Relaxed point defects in Cd3BeSe4 (I-42m)

Each is one defect in a periodic cell, named by the atoms that it adds and removes. Nearby atoms may have rearranged, and its site needn't be the most stable one. Unless it was free, the lattice is the bulk crystal's, which may come from another functional.

Be in place of one Se atom (Be7Cd18Se23, charge -2), loosely relaxed in r2SCAN:
48
Lattice="2.9478 -8.8435 -5.8341 2.9478 8.8435 -5.8341 8.8435 -2.9478 5.8341" pbc="T T T"
Cd 6.099 2.348 -8.892
Cd 5.921 -2.791 -8.786
Se 10.286 -1.123 -7.31
Se 7.189 -4.517 -7.213
Se 4.797 4.409 -7.182
Se 4.551 -1.27 -7.096
Be 6.974 1.298 -6.897
Cd 8.84 2.487 -6.031
Be 5.904 -5.793 -5.874
Cd 8.8 -2.823 -5.894
Be 11.696 -0.041 -5.91
Cd 3.005 2.97 -5.849
Be 5.909 5.824 -5.767
Cd 2.973 8.735 -5.831
Be 5.771 0.115 -5.675
Se 7.279 -7.097 -4.66
Se 12.999 -1.401 -4.709
Se 10.482 -4.52 -4.59
Se 7.295 4.525 -4.576
Se 4.54 -4.611 -4.537
Se 7.098 -1.317 -4.457
Se 4.721 7.276 -4.479
Se 10.602 1.205 -4.415
Se 4.455 1.3 -4.348
Cd 5.928 2.995 -2.955
Cd 8.839 -5.8 -2.949
Cd 5.897 -3.067 -2.868
Cd 11.803 -2.919 -2.911
Cd 8.827 -0.044 -2.932
Cd 8.719 5.948 -2.896
Cd 5.645 -8.031 -2.805
Cd 2.855 -0.046 -2.797
Cd 11.916 2.814 -2.815
Se 10.08 -7.542 -1.365
Se 10.142 4.224 -1.392
Se 4.247 -1.699 -1.284
Se 10.149 -1.647 -1.265
Se 7.547 1.643 -1.324
Se 1.596 1.695 -1.276
Se 7.554 -4.293 -1.219
Cd 11.766 -5.918 -0.049
Be 8.845 -2.974 0.041
Cd 5.904 -0.04 -0.028
Be 8.851 2.975 -0.029
Se 7.54 -1.653 1.347
Se 10.17 1.706 1.298
Se 10.127 -4.299 1.362
Cd 8.85 0.043 2.897

Be in place of one Se atom (Be7Cd18Se23, charge +1, atomic moments summing to 0.5 μB), loosely relaxed in r2SCAN:
48
Lattice="2.9478 -8.8435 -5.8341 2.9478 8.8435 -5.8341 8.8435 -2.9478 5.8341" pbc="T T T"
Cd 6.071 -2.861 -8.878
Cd 6.239 2.532 -8.318
Se 10.421 -1.206 -7.266
Se 7.208 -4.572 -7.22
Se 4.721 4.663 -7.235
Se 4.681 -1.268 -7.071
Be 4.905 0.923 -6.811
Cd 8.937 -2.979 -5.979
Be 5.945 -5.87 -5.831
Be 5.684 -0.627 -5.233
Se 7.278 4.543 -4.711
Se 10.551 -4.566 -4.561
Se 4.763 1.257 -4.623
Se 10.428 1.311 -4.64
Se 7.242 -7.152 -4.54
Se 13.219 -1.177 -4.548
Se 4.572 -4.722 -4.437
Se 7.355 -1.503 -4.354
Se 4.758 7.433 -4.437
Cd 11.765 -2.777 -3.121
Cd 8.89 -5.844 -2.951
Cd 2.924 -0.021 -2.903
Cd 8.931 0.07 -2.882
Cd 6.059 3.088 -2.935
Cd 5.886 -3.125 -2.809
Cd 5.72 -8.308 -2.624
Se 10.142 -7.565 -1.38
Se 1.713 1.692 -1.359
Se 10.185 4.312 -1.374
Se 7.607 -4.306 -1.253
Se 4.302 -1.607 -1.334
Se 10.238 -1.637 -1.292
Se 7.581 1.684 -1.314
Cd 5.72 -6.175 -0.462
Cd 11.739 0.268 -0.206
Be 8.829 -8.865 -0.047
Be 2.968 -2.862 0.018
Be 8.867 -2.95 0.005
Cd 0.046 0.041 -0.019
Cd 5.922 0.027 0.008
Be 8.918 3.022 -0.046
Cd 11.691 -6.11 0.17
Se 10.188 -4.249 1.295
Se 7.591 -1.626 1.282
Se 10.183 1.746 1.325
Cd 8.81 -5.928 2.841
Cd 5.86 -2.924 2.824
Cd 8.891 0.012 2.882

Be in place of one Se atom (Be7Cd18Se23, charge -1, atomic moments summing to 0.5 μB), loosely relaxed in r2SCAN:
48
Lattice="2.9478 -8.8435 -5.8341 2.9478 8.8435 -5.8341 8.8435 -2.9478 5.8341" pbc="T T T"
Cd 5.922 -2.878 -8.78
Se 10.25 -1.059 -7.282
Se 7.216 -4.545 -7.189
Se 4.836 4.358 -7.216
Se 4.586 -1.279 -7.128
Be 7.009 1.357 -6.873
Be 5.923 -5.822 -5.869
Cd 8.856 -2.859 -5.898
Be 11.7 0.014 -5.889
Cd 8.7 2.621 -5.863
Cd 2.991 2.961 -5.885
Be 5.934 5.819 -5.813
Be 5.781 -0.082 -5.632
Se 13.022 -1.343 -4.671
Se 7.199 -7.139 -4.569
Se 4.588 -4.567 -4.569
Se 10.489 -4.548 -4.56
Se 4.623 7.211 -4.568
Se 7.266 4.631 -4.491
Se 7.168 -1.344 -4.444
Se 4.555 1.31 -4.436
Se 10.583 1.271 -4.428
Cd 3.255 -6.384 -3.112
Cd 5.431 -8.354 -2.979
Cd 8.815 -5.82 -2.929
Cd 11.801 -2.904 -2.928
Cd 2.905 -0.013 -2.854
Cd 8.861 -0.002 -2.908
Cd 5.956 2.997 -2.933
Cd 5.905 -3.059 -2.83
Cd 11.937 2.826 -2.817
Cd 8.735 6.027 -2.844
Se 10.108 -7.534 -1.362
Se 10.132 4.228 -1.406
Se 4.245 -1.673 -1.298
Se 10.14 -1.669 -1.273
Se 7.539 1.638 -1.297
Se 1.628 1.688 -1.306
Se 7.517 -4.325 -1.199
Cd 11.77 5.836 -0.052
Cd 11.748 -5.898 -0.035
Be 8.819 -2.984 0.036
Cd 5.876 -0.016 0.013
Be 8.856 2.976 -0.026
Se 7.533 -1.645 1.341
Se 10.178 1.68 1.279
Se 10.138 -4.276 1.36
Cd 8.855 0.035 2.885

Be in place of one Se atom (Be7Cd18Se23, charge -3, atomic moments summing to 0.5 μB), loosely relaxed in r2SCAN:
48
Lattice="2.9478 -8.8435 -5.8341 2.9478 8.8435 -5.8341 8.8435 -2.9478 5.8341" pbc="T T T"
Cd 5.892 -0.055 -11.623
Cd 5.925 -2.794 -8.769
Cd 6.157 2.499 -8.731
Se 10.365 -1.192 -7.269
Se 7.196 -4.532 -7.202
Se 4.709 4.535 -7.182
Se 4.561 -1.269 -7.097
Be 6.968 1.171 -6.983
Cd 8.683 2.503 -6.109
Be 5.905 -5.807 -5.859
Cd 8.811 -2.824 -5.887
Be 11.709 -0.068 -5.881
Cd 3.041 2.978 -5.861
Be 5.873 5.856 -5.78
Be 5.853 0.049 -5.682
Se 7.25 -7.135 -4.634
Se 4.555 -4.585 -4.561
Se 10.484 -4.536 -4.564
Se 13.049 -1.32 -4.638
Se 7.26 4.578 -4.567
Se 10.569 1.25 -4.47
Se 4.682 7.261 -4.512
Se 7.112 -1.365 -4.408
Se 4.502 1.282 -4.384
Cd 8.858 -0.024 -2.959
Cd 5.934 3.001 -2.972
Cd 8.816 -5.829 -2.944
Cd 11.836 -2.898 -2.924
Cd 11.848 2.861 -2.858
Cd 8.738 5.936 -2.902
Cd 5.579 -8.239 -2.811
Cd 5.901 -3.106 -2.833
Cd 2.88 -0.03 -2.821
Se 10.072 -7.566 -1.368
Se 10.131 4.245 -1.361
Se 4.248 -1.688 -1.288
Se 10.168 -1.63 -1.275
Se 7.559 1.648 -1.332
Se 1.604 1.689 -1.283
Se 7.573 -4.308 -1.201
Cd 11.763 -5.918 -0.092
Be 8.867 -2.964 0.02
Cd 5.9 -0.02 -0.028
Be 8.846 2.975 -0.018
Se 10.138 -4.282 1.347
Se 7.547 -1.652 1.326
Se 10.171 1.696 1.304
Cd 8.847 0.034 2.897

Se in place of one Cd atom (Be16Cd47Se65, charge +2), relaxed in r2SCAN:
128
Lattice="0 -11.7914 -11.6682 -11.7914 0 -11.6682 11.7914 0 -11.6682" pbc="T T T"
Se -0.009 -8.85 -32.071
Se 1.295 -10.461 -30.485
Cd -3.047 -8.932 -29.099
Se 4.606 -10.511 -27.851
Se 1.313 -7.216 -27.851
Se -1.319 -10.491 -27.847
Cd -0.007 -2.984 -26.277
Cd -0.007 -8.849 -26.231
Cd -2.939 -5.903 -26.245
Se 1.642 -10.151 -24.651
Se 4.256 -7.56 -24.652
Se 1.635 -4.267 -24.652
Se 7.585 -10.16 -24.606
Se -4.266 -10.138 -24.645
Se -1.649 -7.544 -24.647
Be -8.838 -8.933 -23.361
Be 2.951 -2.972 -23.351
Cd -0.002 -11.789 -23.316
Be -2.945 -8.851 -23.344
Be 2.938 -8.846 -23.348
Cd -5.875 -5.902 -23.328
Cd -0.002 -5.907 -23.315
Be -2.941 -2.96 -23.35
Se -7.544 -10.154 -22.022
Se 10.161 -10.155 -22.014
Se -1.655 -10.144 -22.026
Se 4.23 -10.149 -22.038
Se -4.237 -7.55 -22.035
Se 1.65 -7.553 -22.027
Se 7.523 -7.544 -22.035
Se -1.658 -4.252 -22.031
Se 4.241 -4.254 -22.021
Se 1.65 -1.693 -22.008
Cd -2.948 -11.79 -20.421
Cd -5.862 -8.861 -20.433
Cd -0.003 -8.847 -20.42
Cd 5.849 -8.835 -20.436
Cd -2.945 -5.903 -20.418
Cd 2.941 -5.906 -20.42
Cd -8.8 -5.849 -20.384
Cd -0.015 -2.991 -20.407
Cd 5.894 -2.955 -20.415
Cd -2.995 -0.059 -20.372
Se -4.593 -10.497 -18.812
Se 1.299 -10.492 -18.817
Se 7.153 -10.497 -18.842
Se 10.497 -7.263 -18.848
Se -7.167 -7.201 -18.839
Se -1.304 -7.202 -18.817
Se 4.587 -7.2 -18.811
Se -4.595 -4.596 -18.826
Se 1.304 -4.606 -18.807
Se 7.212 -4.606 -18.802
Se -1.317 -1.327 -18.815
Se 4.58 -1.309 -18.798
Be 0 -11.789 -17.517
Cd -2.942 -8.848 -17.502
Cd 2.936 -8.847 -17.499
Be -11.678 -5.883 -17.491
Be -5.882 -5.894 -17.513
Be -0.003 -5.907 -17.516
Be 5.886 -5.907 -17.514
Cd -2.97 -2.969 -17.475
Cd 2.94 -2.974 -17.484
Cd -8.83 -2.938 -17.477
Be -0.1 -0.023 -17.491
Cd -8.754 -8.783 -17.436
Se -1.297 -10.499 -16.196
Se 4.586 -10.492 -16.193
Se -4.595 -7.205 -16.197
Se 1.293 -7.196 -16.192
Se 7.185 -7.193 -16.181
Se 10.493 -4.662 -16.248
Se -7.191 -4.609 -16.2
Se -1.286 -4.596 -16.198
Se 4.604 -4.609 -16.184
Se -4.61 -1.296 -16.199
Se 1.298 -1.255 -16.239
Se 7.19 -1.304 -16.186
Cd -2.945 -11.788 -14.597
Cd -5.868 -8.855 -14.567
Cd -0.004 -8.847 -14.603
Cd 5.859 -8.843 -14.562
Cd -8.825 -5.896 -14.574
Cd -2.96 -5.877 -14.606
Cd 2.944 -5.909 -14.594
Cd -5.902 -2.951 -14.587
Cd 5.894 -2.953 -14.584
Cd -0.002 -2.924 -14.606
Cd -8.844 -0.023 -14.6
Cd -2.978 -0.011 -14.568
Cd 2.936 -0.003 -14.576
Se 1.63 -10.166 -12.991
Se -1.64 -7.525 -12.997
Se 7.546 -4.252 -12.993
Se -4.25 -4.249 -12.98
Se 1.647 -4.248 -12.999
Se -7.551 -1.653 -12.977
Se 4.246 -1.652 -12.991
Se 10.144 -1.654 -12.995
Se -1.643 -1.639 -12.982
Se 4.203 -7.536 -12.931
Be -2.969 -8.753 -11.705
Cd -5.915 -5.884 -11.681
Cd -0.07 -5.817 -11.717
Be -2.96 -2.932 -11.684
Be 2.941 -2.944 -11.683
Cd -11.728 -0.082 -11.709
Cd -5.893 -0.016 -11.671
Cd 5.875 0 -11.66
Se 1.619 -7.524 -10.36
Se 4.244 -4.257 -10.382
Se -4.25 -1.651 -10.353
Se 1.653 -1.655 -10.365
Se 7.549 -1.644 -10.381
Se -1.658 -4.213 -10.342
Cd -3.005 -5.861 -8.813
Cd 5.894 -2.948 -8.762
Cd -8.801 -0.051 -8.794
Cd 2.936 -0.001 -8.752
Cd 0.007 -2.914 -8.743
Se 1.314 -4.582 -7.154
Se 4.585 -1.308 -7.157
Se -1.308 -1.3 -7.141
Cd -2.94 -2.939 -5.822
Be -5.885 -0.004 -5.846
Be 5.871 -0.012 -5.842
Se 1.28 -1.311 -4.529

Se in place of one Be atom (Be15Cd48Se65, charge +2), relaxed in r2SCAN:
128
Lattice="0 -11.7914 -11.6682 -11.7914 0 -11.6682 11.7914 0 -11.6682" pbc="T T T"
Se 1.482 -10.304 -30.664
Se 0 -11.789 -29.168
Se 4.613 -10.489 -27.862
Se 1.305 -7.178 -27.862
Se -1.442 -10.346 -27.671
Cd 3.071 -11.705 -26.138
Cd 0.095 -8.715 -26.133
Se 7.541 -10.149 -24.657
Se 1.643 -4.248 -24.656
Se -4.27 -10.121 -24.629
Se 1.646 -10.15 -24.602
Se -1.668 -7.52 -24.629
Se 4.249 -7.54 -24.647
Cd 0.002 -11.788 -23.26
Cd 5.896 -11.779 -23.325
Be -2.945 -8.844 -23.324
Be 2.962 -8.831 -23.323
Cd -5.896 -5.895 -23.323
Cd 0.013 -5.894 -23.325
Cd 5.895 -5.894 -23.325
Se -7.526 -10.116 -22.05
Se 10.141 -10.142 -22.069
Se 1.651 -1.645 -22.07
Se -1.658 -10.134 -22.008
Se 4.245 -10.143 -22.018
Se -4.244 -7.546 -22.029
Se 1.649 -7.547 -22.019
Se 7.549 -7.549 -22.031
Se -1.674 -4.264 -22.05
Se 4.241 -4.242 -22.03
Cd 8.727 -11.711 -20.531
Cd 0.078 -3.057 -20.534
Cd 2.945 -11.787 -20.405
Cd -5.873 -8.85 -20.419
Cd 0.002 -8.843 -20.406
Cd 5.88 -8.823 -20.425
Cd -2.941 -5.917 -20.418
Cd 2.964 -5.91 -20.425
Se -1.48 -1.477 -18.996
Se -7.172 -7.171 -18.852
Se -4.621 -4.617 -18.854
Se -4.595 -10.49 -18.809
Se 1.302 -10.487 -18.811
Se 7.192 -10.478 -18.812
Se -1.302 -7.197 -18.81
Se 4.592 -7.197 -18.798
Se 10.483 -7.187 -18.813
Se 1.306 -4.599 -18.815
Se 7.198 -4.59 -18.798
Se 4.597 -1.309 -18.812
Cd 8.745 -8.738 -17.565
Cd 3.043 -3.047 -17.564
Be 0.001 -11.79 -17.514
Be 5.881 -11.787 -17.512
Cd -2.943 -8.849 -17.489
Cd 2.941 -8.847 -17.492
Be -5.896 -5.895 -17.519
Be -0.001 -5.91 -17.513
Be 5.895 -5.894 -17.508
Cd -8.728 -8.73 -17.417
Cd -3.062 -3.058 -17.424
Se -1.295 -10.495 -16.198
Se 4.6 -10.494 -16.198
Se -4.601 -7.193 -16.21
Se 1.292 -7.191 -16.199
Se 7.17 -7.169 -16.158
Se -7.191 -4.597 -16.211
Se -1.307 -4.61 -16.195
Se 4.618 -4.62 -16.16
Se 10.498 -4.598 -16.198
Se -4.612 -1.302 -16.194
Se 7.191 -1.296 -16.197
Se 1.437 -1.451 -15.997
Cd -2.946 -11.787 -14.599
Cd -5.879 -8.825 -14.577
Cd -0.006 -8.844 -14.598
Cd 5.871 -8.848 -14.585
Cd -8.823 -5.874 -14.578
Cd -2.97 -5.912 -14.579
Cd 2.937 -5.917 -14.587
Cd 8.851 -5.869 -14.586
Cd -5.913 -2.966 -14.578
Cd 5.918 -2.942 -14.586
Cd -0.102 -3.077 -14.46
Cd -3.075 -0.09 -14.466
Se 1.65 -10.139 -12.999
Se -1.644 -7.538 -12.989
Se 4.251 -7.536 -12.979
Se 1.665 -4.269 -12.96
Se 7.539 -4.251 -12.977
Se -4.249 -4.247 -12.979
Se 4.269 -1.669 -12.96
Se -7.541 -1.639 -12.989
Se 10.142 -1.647 -12.997
Se -1.646 -1.639 -12.929
Cd 0 -11.789 -11.714
Be -2.959 -8.831 -11.701
Be 2.946 -8.843 -11.702
Cd -0.014 -5.896 -11.655
Be -8.831 -2.956 -11.701
Be -2.963 -2.959 -11.651
Be 2.945 -2.946 -11.656
Be 8.846 -2.944 -11.701
Cd -5.896 -0.011 -11.657
Se 1.674 -7.525 -10.382
Se 4.242 -4.245 -10.359
Se 7.527 -1.673 -10.382
Se -1.651 -4.245 -10.349
Se 1.657 -1.657 -10.341
Se -4.248 -1.648 -10.348
Cd -0.079 -8.728 -8.863
Cd -8.731 -0.072 -8.86
Cd -2.969 -5.88 -8.756
Cd -5.885 -2.965 -8.755
Cd 5.871 -2.938 -8.752
Cd 2.938 -5.873 -8.749
Cd -0.004 -2.945 -8.738
Cd -2.948 -0.003 -8.737
Se 1.302 -4.589 -7.14
Se -1.302 -1.301 -7.143
Se 4.595 -1.297 -7.141
Be 0.001 -5.876 -5.844
Cd -2.941 -2.94 -5.825
Cd 2.944 -2.938 -5.82
Be -5.879 -0.002 -5.845
Se 1.296 -1.294 -4.529
Cd 0.004 -2.943 -2.929
Cd 2.945 0 -2.93

One Cd vacancy (Be16Cd47Se64, charge -2), relaxed in r2SCAN:
127
Lattice="0 -11.7914 -11.6682 -11.7914 0 -11.6682 11.7914 0 -11.6682" pbc="T T T"
Se 1.296 -10.494 -30.538
Cd 2.924 -8.87 -29.206
Se -1.293 -10.503 -27.881
Se 4.59 -10.488 -27.871
Se 1.305 -7.205 -27.871
Cd -2.951 -11.789 -26.264
Cd -0.006 -8.847 -26.262
Cd 5.897 -8.857 -26.244
Cd 2.937 -5.897 -26.246
Se -4.254 -10.157 -24.644
Se 1.643 -10.15 -24.649
Se 7.538 -10.133 -24.646
Se -1.643 -7.546 -24.645
Se 4.25 -7.544 -24.646
Se 1.655 -4.261 -24.646
Be 8.864 -8.861 -23.278
Be -2.955 -8.845 -23.345
Be 2.951 -8.844 -23.339
Cd -0.003 -5.875 -23.319
Cd 5.895 -5.898 -23.312
Be 2.926 -2.936 -23.279
Se 10.205 -10.207 -22.199
Se 1.583 -1.592 -22.201
Se -7.548 -10.129 -22.018
Se -1.655 -10.145 -22.02
Se 4.244 -10.149 -22.022
Se -4.249 -7.552 -22.021
Se 1.644 -7.552 -22.023
Se 7.533 -7.532 -22.008
Se -1.67 -4.256 -22.018
Se 4.258 -4.264 -22.007
Cd 8.923 -11.712 -20.537
Cd 11.711 -8.923 -20.539
Cd 0.072 -2.87 -20.542
Cd 2.862 -0.084 -20.539
Cd 2.946 -11.79 -20.402
Cd -5.903 -8.858 -20.418
Cd 5.9 -8.851 -20.402
Cd -0.001 -8.847 -20.403
Cd -2.945 -5.9 -20.414
Cd 2.935 -5.893 -20.401
Cd 8.851 -5.9 -20.401
Cd 5.888 -2.941 -20.402
Se -1.301 -1.301 -18.868
Se -4.586 -10.481 -18.797
Se 1.297 -10.495 -18.788
Se 7.215 -10.521 -18.834
Se -7.199 -7.201 -18.813
Se -1.315 -7.212 -18.795
Se 4.583 -7.208 -18.796
Se 10.521 -7.216 -18.834
Se -4.599 -4.597 -18.812
Se 1.265 -4.575 -18.836
Se 7.208 -4.582 -18.795
Se 4.574 -1.272 -18.834
Be -0.001 -0.002 -17.565
Be 5.895 -11.788 -17.509
Cd 8.848 -8.849 -17.531
Be -5.898 -5.9 -17.508
Be 0.002 -5.897 -17.51
Be 5.896 -5.895 -17.508
Cd -2.93 -2.928 -17.538
Cd 2.94 -2.944 -17.533
Cd -2.929 -8.869 -17.432
Cd 2.942 -8.849 -17.443
Cd -8.866 -2.928 -17.431
Cd 8.849 -2.943 -17.438
Se 4.581 -10.529 -16.168
Se -4.604 -7.194 -16.183
Se 1.262 -7.21 -16.167
Se 7.201 -7.203 -16.204
Se -7.191 -4.605 -16.184
Se -1.309 -4.593 -16.204
Se 4.588 -4.589 -16.206
Se 10.53 -4.583 -16.164
Se -4.594 -1.309 -16.203
Se 1.29 -1.294 -16.211
Se 7.209 -1.264 -16.164
Se -1.292 -10.504 -16.128
Cd 5.891 -8.855 -14.595
Cd -2.941 -5.899 -14.579
Cd 2.936 -5.898 -14.597
Cd 8.853 -5.893 -14.595
Cd -5.902 -2.94 -14.577
Cd 0.001 -2.949 -14.595
Cd 5.896 -2.938 -14.595
Cd 2.947 -0.006 -14.594
Cd 2.868 -11.712 -14.458
Cd 0.076 -8.921 -14.458
Cd 11.714 -2.87 -14.452
Cd 8.922 -0.079 -14.453
Se -1.659 -7.537 -12.98
Se 4.264 -7.525 -12.997
Se -4.252 -4.251 -12.979
Se 1.638 -4.25 -12.977
Se 7.523 -4.268 -12.995
Se -7.544 -1.663 -12.981
Se -1.647 -1.645 -12.982
Se 4.25 -1.638 -12.975
Se 1.586 -10.203 -12.802
Se 10.202 -1.59 -12.797
Be 2.932 -8.858 -11.734
Cd -0.001 -5.924 -11.652
Cd 5.894 -5.898 -11.667
Be -2.952 -2.952 -11.672
Be 2.952 -2.952 -11.677
Be 8.857 -2.938 -11.729
Cd -5.93 -0.005 -11.653
Cd -0.002 -0.003 -11.654
Cd 5.926 -0.002 -11.649
Se 1.666 -7.543 -10.35
Se -1.646 -4.245 -10.356
Se 4.243 -4.247 -10.351
Se 1.65 -1.653 -10.353
Se -4.247 -1.648 -10.357
Se 7.543 -1.67 -10.346
Cd 2.937 -5.899 -8.747
Cd -0.005 -2.948 -8.736
Cd 5.895 -2.94 -8.747
Cd -2.952 -0.008 -8.735
Se 1.311 -4.584 -7.128
Se -1.3 -1.3 -7.121
Se 4.582 -1.314 -7.126
Be -0.004 -5.897 -5.839
Be -5.896 -0.006 -5.84
Be -0.001 -0.002 -5.785
Se 1.288 -1.293 -4.459
